Relaxed structures: P-4m2 InGaSb2(100) [zincblende (110)] on Pmn21 Ag3PS4(100)

3 cells of InGaSb2(100) on 2 of Ag3PS4(100), with [001] along [001]; the film is strained by +2.8% and +1.6% in the plane and −1.2% along its normal. The learned potential PET-MAD placed the film on the substrate, for up to three pairs of terminations. DFT then relaxed up to 6 Å on each side of the interface, with the rest of the substrate held and the rest of the film rigid, and the same atoms of each slab alone.

The interface (36 Ag, 15 Ga, 15 In, 12 P, 48 S and 30 Sb atoms), relaxed in r2SCAN+rVV10:
156
Lattice="6.4887 0 0 0 13.7094 0 0 0 57.6" pbc="T T F"
S 2.306 4.721 7.087
S 2.306 11.575 7.087
Ag 2.639 2.482 7.701
Ag 2.639 9.336 7.701
S 5.258 5.432 8.419
S 5.258 12.287 8.419
P 3.236 5.496 8.709
P 3.236 12.351 8.709
S 2.385 0.536 8.967
S 2.385 7.39 8.967
Ag 6.286 0.552 9.387
Ag 6.286 7.407 9.387
S 2.688 4.559 10.491
S 2.688 11.413 10.491
Ag 3.548 2.122 10.55
Ag 3.548 8.976 10.55
Ag 0.139 4.883 10.66
Ag 0.139 11.738 10.66
S 5.987 2.406 10.974
S 5.987 9.261 10.974
P 0.167 1.339 12.628
S 2.207 1.321 12.628
Ag 3.223 5.852 12.628
S 5.789 6.331 12.628
P 0.167 8.193 12.628
S 2.207 8.176 12.628
Ag 3.223 12.707 12.628
S 5.789 13.186 12.628
S 6.021 2.363 14.303
Ag 0.337 4.81 14.315
S 6.021 9.218 14.303
Ag 0.337 11.664 14.315
Ag 3.581 2.045 14.72
S 2.776 4.492 14.732
Ag 3.581 8.9 14.72
S 2.776 11.346 14.732
S 2.545 0.523 16.407
Ag 6.468 1.003 16.407
P 3.411 5.516 16.407
S 5.451 5.534 16.407
S 2.545 7.378 16.407
Ag 6.468 7.857 16.407
P 3.411 12.371 16.407
S 5.451 12.388 16.407
Ag 3.581 2.045 18.093
S 2.776 4.492 18.082
Ag 3.581 8.9 18.093
S 2.776 11.346 18.082
S 6.021 2.363 18.51
Ag 0.337 4.81 18.498
S 6.021 9.218 18.51
Ag 0.337 11.664 18.498
P 0.167 1.339 20.185
S 2.207 1.321 20.185
Ag 3.223 5.852 20.185
S 5.789 6.331 20.185
P 0.167 8.193 20.185
S 2.207 8.176 20.185
Ag 3.223 12.707 20.185
S 5.789 13.186 20.185
S 6.021 2.363 21.86
Ag 0.337 4.81 21.872
S 6.021 9.218 21.86
Ag 0.337 11.664 21.872
Ag 3.581 2.045 22.277
S 2.776 4.492 22.289
Ag 3.581 8.9 22.277
S 2.776 11.346 22.289
Ag 0.122 7.586 23.714
S 2.542 0.537 23.948
Ag 6.454 0.941 23.95
S 5.448 5.394 24.007
P 3.406 5.489 23.978
S 2.637 7.387 24
P 3.356 12.359 24.007
S 5.413 12.331 24.096
S 2.584 11.291 25.594
S 2.716 4.554 25.702
S 6.128 9.134 25.706
Ag 3.635 8.919 25.777
Ag 3.28 2.103 25.869
S 5.764 2.19 26.12
Ag 0.215 4.581 26.072
Ag 0.043 11.773 26.381
S 1.919 0.714 27.424
P 0.199 8.253 27.475
Ag 3.393 6.177 27.55
P 0.069 1.356 27.834
S 5.973 6.342 27.769
S 2.166 8.47 27.85
Ag 3.106 12.126 27.954
S 5.551 13.257 28.445
S 5.578 9.459 28.802
Ag 1.317 4.924 28.975
Ag 0.773 11.341 29.254
S 0.029 2.766 29.37
Sb 3.091 1.695 30.413
Sb 3.419 5.984 30.411
Sb 3.2 10.988 30.533
Ga 4.536 8.517 30.701
Ga 4.59 13.295 30.913
Ga 4.713 3.644 31.011
In 1.606 6.218 32.631
Sb 6.319 8.486 32.736
In 1.659 1.648 32.801
In 1.477 10.818 32.785
Sb 6.378 13.139 32.87
Sb 6.466 3.918 32.951
Sb 3.297 6.242 34.939
Sb 3.36 1.657 35.031
Ga 4.795 3.968 35.032
Ga 4.825 8.488 34.983
Sb 3.317 10.772 34.957
Ga 4.791 13.073 35.02
In 1.563 1.653 37.19
Sb 6.36 3.94 37.188
In 1.563 6.223 37.19
Sb 6.36 8.51 37.188
In 1.563 10.793 37.19
Sb 6.36 13.08 37.188
Sb 3.335 1.654 39.386
Ga 4.816 3.939 39.385
Sb 3.335 6.224 39.386
Ga 4.816 8.509 39.385
Sb 3.335 10.794 39.386
Ga 4.816 13.079 39.385
In 1.563 1.653 41.583
Sb 6.36 3.94 41.581
In 1.563 6.223 41.583
Sb 6.36 8.51 41.581
In 1.563 10.793 41.583
Sb 6.36 13.08 41.581
Sb 3.335 1.654 43.779
Ga 4.816 3.939 43.778
Sb 3.335 6.224 43.779
Ga 4.816 8.509 43.778
Sb 3.335 10.794 43.779
Ga 4.816 13.079 43.778
In 1.563 1.653 45.976
Sb 6.36 3.94 45.974
In 1.563 6.223 45.976
Sb 6.36 8.51 45.974
In 1.563 10.793 45.976
Sb 6.36 13.08 45.974
Sb 3.383 1.652 48.179
Ga 4.858 3.937 48.215
Sb 3.383 6.222 48.179
Ga 4.858 8.507 48.215
Sb 3.383 10.792 48.179
Ga 4.858 13.077 48.215
In 1.111 1.649 49.808
In 1.111 6.219 49.808
In 1.111 10.789 49.808
Sb 6.169 3.932 50.547
Sb 6.169 8.502 50.547
Sb 6.169 13.072 50.547

The strained slab of P-4m2 InGaSb2(100) [zincblende (110)] alone (15 Ga, 15 In and 30 Sb atoms), relaxed in r2SCAN+rVV10:
60
Lattice="6.4887 0 0 0 13.7094 0 0 0 33.6" pbc="T T F"
Sb 3.144 1.639 6.683
Sb 3.143 6.21 6.683
Sb 3.144 10.78 6.683
Ga 4.315 3.926 7.526
Ga 4.315 8.496 7.527
Ga 4.316 13.065 7.526
In 1.548 1.646 9.045
In 1.548 6.216 9.045
In 1.548 10.786 9.045
Sb 6.342 3.93 9.221
Sb 6.342 8.5 9.221
Sb 6.342 13.07 9.221
Sb 3.259 1.644 11.333
Sb 3.259 6.214 11.333
Sb 3.259 10.784 11.333
Ga 4.75 3.929 11.386
Ga 4.75 8.498 11.386
Ga 4.75 13.068 11.386
In 1.515 1.641 13.56
Sb 6.311 3.928 13.558
In 1.515 6.211 13.56
Sb 6.311 8.498 13.558
In 1.515 10.78 13.56
Sb 6.311 13.068 13.558
Sb 3.287 1.642 15.756
Ga 4.768 3.927 15.755
Sb 3.287 6.212 15.756
Ga 4.768 8.497 15.755
Sb 3.287 10.782 15.756
Ga 4.768 13.066 15.755
In 1.515 1.641 17.953
Sb 6.311 3.928 17.951
In 1.515 6.211 17.953
Sb 6.311 8.498 17.951
In 1.515 10.78 17.953
Sb 6.311 13.068 17.951
Sb 3.287 1.642 20.149
Ga 4.768 3.927 20.148
Sb 3.287 6.212 20.149
Ga 4.768 8.497 20.148
Sb 3.287 10.782 20.149
Ga 4.768 13.066 20.148
In 1.515 1.641 22.346
Sb 6.311 3.928 22.344
In 1.515 6.211 22.346
Sb 6.311 8.498 22.344
In 1.515 10.78 22.346
Sb 6.311 13.068 22.344
Sb 3.334 1.64 24.55
Sb 3.334 6.21 24.55
Sb 3.334 10.779 24.55
Ga 4.81 3.925 24.585
Ga 4.81 8.495 24.585
Ga 4.81 13.065 24.585
In 1.062 1.637 26.178
In 1.062 6.207 26.178
In 1.062 10.777 26.178
Sb 6.121 3.92 26.917
Sb 6.121 8.49 26.917
Sb 6.121 13.06 26.917

The interface (36 Ag, 15 Ga, 15 In, 12 P, 48 S and 30 Sb atoms), relaxed in r2SCAN+rVV10:
156
Lattice="6.4887 0 0 0 13.7094 0 0 0 57.6" pbc="T T F"
S 2.306 4.721 6.977
S 2.306 11.575 6.977
Ag 2.639 2.482 7.591
Ag 2.639 9.336 7.591
S 5.258 5.432 8.309
S 5.258 12.287 8.309
P 3.236 5.496 8.599
P 3.236 12.351 8.599
S 2.385 0.536 8.857
S 2.385 7.39 8.857
Ag 6.286 0.552 9.277
Ag 6.286 7.407 9.277
Ag 3.548 2.122 10.44
S 2.688 4.559 10.381
Ag 3.548 8.976 10.44
S 2.688 11.413 10.381
Ag 0.139 4.883 10.55
Ag 0.139 11.738 10.55
S 5.987 2.406 10.865
S 5.987 9.261 10.865
P 0.167 1.339 12.518
S 2.207 1.321 12.518
Ag 3.223 5.852 12.518
S 5.789 6.331 12.518
P 0.167 8.193 12.518
S 2.207 8.176 12.518
Ag 3.223 12.707 12.518
S 5.789 13.186 12.518
S 6.021 2.363 14.193
Ag 0.337 4.81 14.205
S 6.021 9.218 14.193
Ag 0.337 11.664 14.205
Ag 3.581 2.045 14.61
S 2.776 4.492 14.622
Ag 3.581 8.9 14.61
S 2.776 11.346 14.622
S 2.545 0.523 16.297
Ag 6.468 1.003 16.297
P 3.411 5.516 16.297
S 5.451 5.534 16.297
S 2.545 7.378 16.297
Ag 6.468 7.857 16.297
P 3.411 12.371 16.297
S 5.451 12.388 16.297
Ag 3.581 2.045 17.983
S 2.776 4.492 17.972
Ag 3.581 8.9 17.983
S 2.776 11.346 17.972
S 6.021 2.363 18.4
Ag 0.337 4.81 18.389
S 6.021 9.218 18.4
Ag 0.337 11.664 18.389
P 0.167 1.339 20.075
S 2.207 1.321 20.075
Ag 3.223 5.852 20.075
S 5.789 6.331 20.075
P 0.167 8.193 20.075
S 2.207 8.176 20.075
Ag 3.223 12.707 20.075
S 5.789 13.186 20.075
S 6.021 2.363 21.75
Ag 0.337 4.81 21.762
S 6.021 9.218 21.75
Ag 0.337 11.664 21.762
Ag 3.581 2.045 22.167
S 2.776 4.492 22.179
Ag 3.581 8.9 22.167
S 2.776 11.346 22.179
Ag 0.133 7.519 23.555
Ag 0.032 0.88 23.77
S 2.579 0.549 23.863
S 5.45 5.346 23.914
P 3.41 5.484 23.877
S 2.641 7.382 23.888
P 3.365 12.364 23.895
S 5.418 12.313 23.96
S 6.103 9.111 25.507
S 2.611 11.329 25.518
S 2.728 4.567 25.61
Ag 3.449 2.142 25.707
Ag 3.596 8.947 25.656
S 5.943 2.237 25.878
Ag 0.232 4.729 26.049
Ag 0.11 11.764 26.201
P 0.137 8.336 27.328
S 2.099 0.861 27.382
Ag 3.328 6.277 27.453
P 0.189 1.408 27.622
S 5.889 6.438 27.73
S 2.107 8.528 27.744
Ag 3.146 12.19 27.902
S 5.652 13.309 28.156
S 5.529 9.617 28.566
Ag 1.26 4.969 28.893
S 6.463 2.796 29.138
Ag 0.787 11.4 29.13
Sb 3.189 6.079 30.489
Sb 2.896 1.689 30.563
Sb 3.081 11.03 30.586
In 4.556 8.565 30.7
In 4.734 13.348 30.865
In 4.675 3.727 31.026
Ga 1.672 6.259 32.72
Sb 0.143 8.549 32.661
Ga 1.599 10.878 32.81
Sb 0.201 13.162 32.848
Ga 1.757 1.679 32.907
Sb 0.264 3.955 32.857
In 4.928 8.532 34.949
In 4.886 4.016 34.993
Sb 3.173 6.288 34.968
Sb 3.177 10.793 34.988
In 4.859 13.086 35.003
Sb 3.236 1.696 35.087
Ga 1.642 1.694 37.194
Sb 0.162 3.979 37.196
Ga 1.642 6.264 37.194
Sb 0.162 8.549 37.196
Ga 1.642 10.834 37.194
Sb 0.162 13.119 37.196
Sb 3.186 1.695 39.391
In 4.878 3.978 39.393
Sb 3.186 6.265 39.391
In 4.878 8.548 39.393
Sb 3.186 10.835 39.391
In 4.878 13.118 39.393
Ga 1.642 1.694 41.587
Sb 0.162 3.979 41.589
Ga 1.642 6.264 41.587
Sb 0.162 8.549 41.589
Ga 1.642 10.834 41.587
Sb 0.162 13.119 41.589
Sb 3.186 1.695 43.783
In 4.878 3.978 43.786
Sb 3.186 6.265 43.783
In 4.878 8.548 43.786
Sb 3.186 10.835 43.783
In 4.878 13.118 43.786
Ga 1.642 1.694 45.98
Sb 0.162 3.979 45.981
Ga 1.642 6.264 45.98
Sb 0.162 8.549 45.981
Ga 1.642 10.834 45.98
Sb 0.162 13.119 45.981
Sb 3.249 1.694 48.126
Sb 3.249 6.263 48.126
Sb 3.249 10.833 48.126
In 4.946 3.98 48.273
In 4.946 8.55 48.273
In 4.946 13.119 48.273
Ga 1.217 1.691 49.811
Ga 1.217 6.261 49.811
Ga 1.217 10.831 49.811
Sb 0.043 3.975 50.643
Sb 0.043 8.545 50.643
Sb 0.043 13.115 50.643

The strained slab of P-4m2 InGaSb2(100) [zincblende (110)] alone (15 Ga, 15 In and 30 Sb atoms), relaxed in r2SCAN+rVV10:
60
Lattice="6.4887 0 0 0 13.7094 0 0 0 33.6" pbc="T T F"
Sb 2.934 1.663 6.7
Sb 2.934 6.233 6.7
Sb 2.934 10.802 6.7
In 4.391 3.948 7.418
In 4.391 8.517 7.418
In 4.391 13.087 7.418
Ga 1.645 1.665 9.03
Sb 0.161 3.95 9.05
Ga 1.645 6.234 9.03
Sb 0.162 8.52 9.05
Ga 1.645 10.804 9.03
Sb 0.161 13.089 9.05
Sb 3.135 1.665 11.267
In 4.841 3.951 11.255
Sb 3.135 6.235 11.267
In 4.841 8.52 11.256
Sb 3.135 10.805 11.268
In 4.841 13.09 11.255
Ga 1.599 1.664 13.457
Sb 0.118 3.949 13.459
Ga 1.599 6.233 13.457
Sb 0.118 8.518 13.459
Ga 1.599 10.803 13.457
Sb 0.118 13.088 13.459
Sb 3.143 1.665 15.653
In 4.835 3.947 15.656
Sb 3.143 6.234 15.653
In 4.835 8.517 15.656
Sb 3.143 10.804 15.653
In 4.835 13.087 15.656
Ga 1.599 1.664 17.85
Sb 0.118 3.949 17.852
Ga 1.599 6.233 17.85
Sb 0.118 8.518 17.852
Ga 1.599 10.803 17.85
Sb 0.118 13.088 17.852
Sb 3.143 1.665 20.046
In 4.835 3.947 20.049
Sb 3.143 6.234 20.046
In 4.835 8.517 20.049
Sb 3.143 10.804 20.046
In 4.835 13.087 20.049
Ga 1.599 1.664 22.243
Sb 0.118 3.949 22.244
Ga 1.599 6.233 22.243
Sb 0.118 8.518 22.244
Ga 1.599 10.803 22.243
Sb 0.118 13.088 22.244
Sb 3.206 1.663 24.389
Sb 3.206 6.233 24.389
Sb 3.206 10.803 24.389
In 4.903 3.949 24.535
In 4.903 8.519 24.535
In 4.903 13.089 24.535
Ga 1.174 1.661 26.074
Ga 1.174 6.231 26.074
Ga 1.174 10.8 26.074
Sb -0.001 3.944 26.906
Sb -0.001 8.514 26.906
Sb -0.001 13.084 26.906
